Relaxed structures from a DFT study of Au on Al's site in Al (Fm-3m)

They can include metastable forms and reference structures, such as a clean host or a free molecule. Learned potentials proposed many of the starting structures, and made any amorphous part.

A periodic cell (Al215Au), relaxed in r2SCAN:
216
Lattice="0 11.9864 11.9864 11.9864 0 11.9864 11.9864 11.9864 0" pbc="T T T"
Au 0 0 0
Al 2.006 2.006 0
Al 4.002 4.002 0
Al 5.993 5.993 0
Al 7.985 7.985 0
Al 9.981 9.981 0
Al 2.006 0 2.006
Al 0 2.006 2.006
Al 3.992 1.996 1.996
Al 1.996 3.992 1.996
Al 5.994 3.997 2
Al 3.997 5.994 2
Al 7.99 5.992 2
Al 5.992 7.99 2
Al 9.99 7.994 1.996
Al 7.994 9.99 1.996
Al 11.986 9.981 2.006
Al 9.981 11.986 2.006
Al 4.002 0 4.002
Al 1.996 1.996 3.992
Al 5.994 2 3.997
Al 0 4.002 4.002
Al 3.995 3.995 3.995
Al 7.991 3.995 3.995
Al 2 5.994 3.997
Al 5.993 5.993 3.999
Al 9.986 5.992 3.997
Al 3.995 7.991 3.995
Al 7.991 7.991 3.995
Al 11.986 7.985 4.002
Al 5.992 9.986 3.997
Al 9.99 9.99 3.992
Al 13.983 9.99 3.992
Al 7.985 11.986 4.002
Al 11.986 11.986 4.007
Al 9.99 13.983 3.992
Al 5.993 0 5.993
Al 3.997 2 5.994
Al 7.99 2 5.992
Al 2 3.997 5.994
Al 5.993 3.999 5.993
Al 9.986 3.997 5.992
Al 0 5.993 5.993
Al 3.999 5.993 5.993
Al 7.988 5.993 5.993
Al 11.986 5.993 5.993
Al 2 7.99 5.992
Al 5.993 7.988 5.993
Al 9.986 7.99 5.994
Al 3.997 9.986 5.992
Al 7.99 9.986 5.994
Al 11.986 9.988 5.994
Al 5.993 11.986 5.993
Al 9.988 11.986 5.994
Al 13.985 11.986 5.994
Al 11.986 13.985 5.994
Al 7.985 0 7.985
Al 5.992 2 7.99
Al 9.99 1.996 7.994
Al 3.995 3.995 7.991
Al 7.991 3.995 7.991
Al 11.986 4.002 7.985
Al 2 5.992 7.99
Al 5.993 5.993 7.988
Al 9.986 5.994 7.99
Al 0 7.985 7.985
Al 3.995 7.991 7.991
Al 7.991 7.991 7.991
Al 11.986 7.99 7.99
Al 15.982 7.991 7.991
Al 1.996 9.99 7.994
Al 5.994 9.986 7.99
Al 9.989 9.989 7.99
Al 13.984 9.989 7.99
Al 4.002 11.986 7.985
Al 7.99 11.986 7.99
Al 11.986 11.986 7.989
Al 15.983 11.986 7.99
Al 9.989 13.984 7.99
Al 13.984 13.984 7.99
Al 7.991 15.982 7.991
Al 11.986 15.983 7.99
Al 9.981 0 9.981
Al 7.994 1.996 9.99
Al 11.986 2.006 9.981
Al 5.992 3.997 9.986
Al 9.99 3.992 9.99
Al 13.983 3.992 9.99
Al 3.997 5.992 9.986
Al 7.99 5.994 9.986
Al 11.986 5.994 9.988
Al 1.996 7.994 9.99
Al 5.994 7.99 9.986
Al 9.989 7.99 9.989
Al 13.984 7.99 9.989
Al 0 9.981 9.981
Al 3.992 9.99 9.99
Al 7.99 9.989 9.989
Al 11.986 9.988 9.988
Al 15.983 9.989 9.989
Al 19.98 9.99 9.99
Al 2.006 11.986 9.981
Al 5.994 11.986 9.988
Al 9.988 11.986 9.988
Al 13.984 11.986 9.988
Al 17.979 11.986 9.988
Al 3.992 13.983 9.99
Al 7.99 13.984 9.989
Al 11.986 13.984 9.988
Al 15.983 13.984 9.989
Al 9.989 15.983 9.989
Al 13.984 15.983 9.989
Al 11.986 17.979 9.988
Al 9.99 19.98 9.99
Al 9.981 2.006 11.986
Al 7.985 4.002 11.986
Al 11.986 4.007 11.986
Al 5.993 5.993 11.986
Al 9.988 5.994 11.986
Al 13.985 5.994 11.986
Al 4.002 7.985 11.986
Al 7.99 7.99 11.986
Al 11.986 7.989 11.986
Al 15.983 7.99 11.986
Al 2.006 9.981 11.986
Al 5.994 9.988 11.986
Al 9.988 9.988 11.986
Al 13.984 9.988 11.986
Al 17.979 9.988 11.986
Al 4.007 11.986 11.986
Al 7.989 11.986 11.986
Al 11.986 11.986 11.986
Al 15.983 11.986 11.986
Al 19.966 11.986 11.986
Al 5.994 13.985 11.986
Al 9.988 13.984 11.986
Al 13.984 13.984 11.986
Al 17.979 13.985 11.986
Al 7.99 15.983 11.986
Al 11.986 15.983 11.986
Al 15.983 15.983 11.986
Al 9.988 17.979 11.986
Al 13.985 17.979 11.986
Al 11.986 19.966 11.986
Al 9.99 3.992 13.983
Al 11.986 5.994 13.985
Al 9.989 7.99 13.984
Al 13.984 7.99 13.984
Al 3.992 9.99 13.983
Al 7.99 9.989 13.984
Al 11.986 9.988 13.984
Al 15.983 9.989 13.984
Al 5.994 11.986 13.985
Al 9.988 11.986 13.984
Al 13.984 11.986 13.984
Al 17.979 11.986 13.985
Al 7.99 13.984 13.984
Al 11.986 13.984 13.984
Al 15.983 13.984 13.984
Al 19.98 13.983 13.983
Al 9.989 15.983 13.984
Al 13.984 15.983 13.984
Al 17.979 15.983 13.987
Al 11.986 17.979 13.985
Al 15.983 17.979 13.987
Al 19.976 17.98 13.987
Al 13.983 19.98 13.983
Al 17.98 19.976 13.987
Al 7.991 7.991 15.982
Al 11.986 7.99 15.983
Al 9.989 9.989 15.983
Al 13.984 9.989 15.983
Al 7.99 11.986 15.983
Al 11.986 11.986 15.983
Al 15.983 11.986 15.983
Al 9.989 13.984 15.983
Al 13.984 13.984 15.983
Al 17.979 13.987 15.983
Al 11.986 15.983 15.983
Al 15.982 15.982 15.982
Al 19.977 15.982 15.982
Al 13.987 17.979 15.983
Al 17.98 17.98 15.985
Al 21.973 17.98 15.983
Al 15.982 19.977 15.982
Al 17.98 21.973 15.983
Al 11.986 9.988 17.979
Al 9.988 11.986 17.979
Al 13.985 11.986 17.979
Al 11.986 13.985 17.979
Al 15.983 13.987 17.979
Al 19.976 13.987 17.98
Al 13.987 15.983 17.979
Al 17.98 15.985 17.98
Al 21.973 15.983 17.98
Al 15.985 17.98 17.98
Al 19.974 17.98 17.98
Al 13.987 19.976 17.98
Al 17.98 19.974 17.98
Al 21.973 19.976 17.979
Al 15.983 21.973 17.98
Al 19.976 21.973 17.979
Al 9.99 9.99 19.98
Al 11.986 11.986 19.966
Al 13.983 13.983 19.98
Al 17.98 13.987 19.976
Al 15.982 15.982 19.977
Al 13.987 17.98 19.976
Al 17.98 17.98 19.974
Al 21.973 17.979 19.976
Al 19.977 19.977 19.977
Al 17.979 21.973 19.976
Al 17.98 15.983 21.973
Al 15.983 17.98 21.973
Al 19.976 17.979 21.973
Al 17.979 19.976 21.973
